Relaxed point defects in MgIn10Se16 (P-4m2)

Each is one defect in a periodic cell, named by the atoms that it adds and removes. Nearby atoms may have rearranged, and its site needn't be the most stable one. Unless it was free, the lattice is the bulk crystal's, which may come from another functional.

One In vacancy (In29Mg3Se48, net moment 1 μB), relaxed in r2SCAN+rVV10:
80
Lattice="7.9643 7.9643 0 -7.9643 0 -11.2716 7.9643 15.9287 22.5431" pbc="T T T"
Se -4.085 1.962 -7.024
In 2.317 7.771 -6.998
Se 0.001 6.183 -6.918
Se -1.799 8.014 -4.353
Se 1.757 8.019 -4.363
In -0.007 10.233 -4.213
Se -1.993 4.019 -4.139
In -0.008 5.808 -4.109
Se 2.051 11.955 -4.067
In 3.978 7.993 -2.921
Se -0.011 2.05 -1.464
In -1.966 3.997 -1.455
In 1.964 3.964 -1.466
Se 0.002 10.03 -1.454
Se 0.013 5.92 -1.419
In 1.948 11.96 -1.442
Se 3.997 5.903 -1.345
Se 3.973 10.033 -1.3
Se 3.981 13.89 -1.279
Mg 7.941 7.951 0.022
Mg 0.021 7.981 0.065
Se 2.072 3.98 1.212
Se 5.906 11.954 1.229
Se 2.144 11.926 1.341
In 3.834 5.953 1.498
Se 5.879 7.855 1.539
Se 2.117 8.056 1.53
In 4.174 9.957 1.505
Se -2.05 7.996 1.572
In 4.118 13.903 1.568
In 0.003 11.93 2.819
Se 3.724 5.929 4.223
In 2.319 8.232 4.227
Se 4.255 9.983 4.222
In 5.661 7.677 4.25
Se 0.004 9.737 4.32
Se 7.971 10.816 4.279
Se 7.955 13.08 4.276
Se 4.084 13.987 4.251
In 5.633 16.15 4.27
Se 1.783 7.935 6.893
Se 1.81 15.923 6.945
Se 6.207 15.878 6.91
Se 1.996 11.93 7.041
In 0.004 13.735 7.041
Se 5.997 19.879 7.043
In 0.019 10.127 7.106
In 7.966 13.667 7.056
Se 5.901 11.955 7.195
In 3.964 7.965 8.377
In 4.003 15.911 8.367
In 1.959 11.959 9.702
In 5.989 19.914 9.713
In 6.038 11.944 9.81
Se -0.004 13.841 9.784
Se 7.959 13.879 9.824
Se 7.972 18.02 9.832
Se 3.963 10.059 10
Se 3.969 13.839 10.008
Se 4.013 17.983 9.952
Mg 7.96 15.94 11.321
Se 10.071 19.94 12.542
Se 5.819 11.936 12.572
Se 5.842 19.933 12.568
Se 5.828 16.007 12.744
In 3.978 14.024 12.804
Se 10.075 15.849 12.763
Se 2.025 15.943 12.842
In 11.879 17.853 12.802
In 3.871 17.978 12.835
In 7.948 19.936 14.099
Se 4.111 13.863 15.477
In 10.119 15.881 15.481
In 5.804 15.999 15.463
Se 11.8 18.018 15.482
Se 7.965 14.091 15.559
Se 7.955 17.787 15.587
Se 6.165 15.933 18.191
In 7.945 18.135 18.366
Se 9.933 19.931 18.396
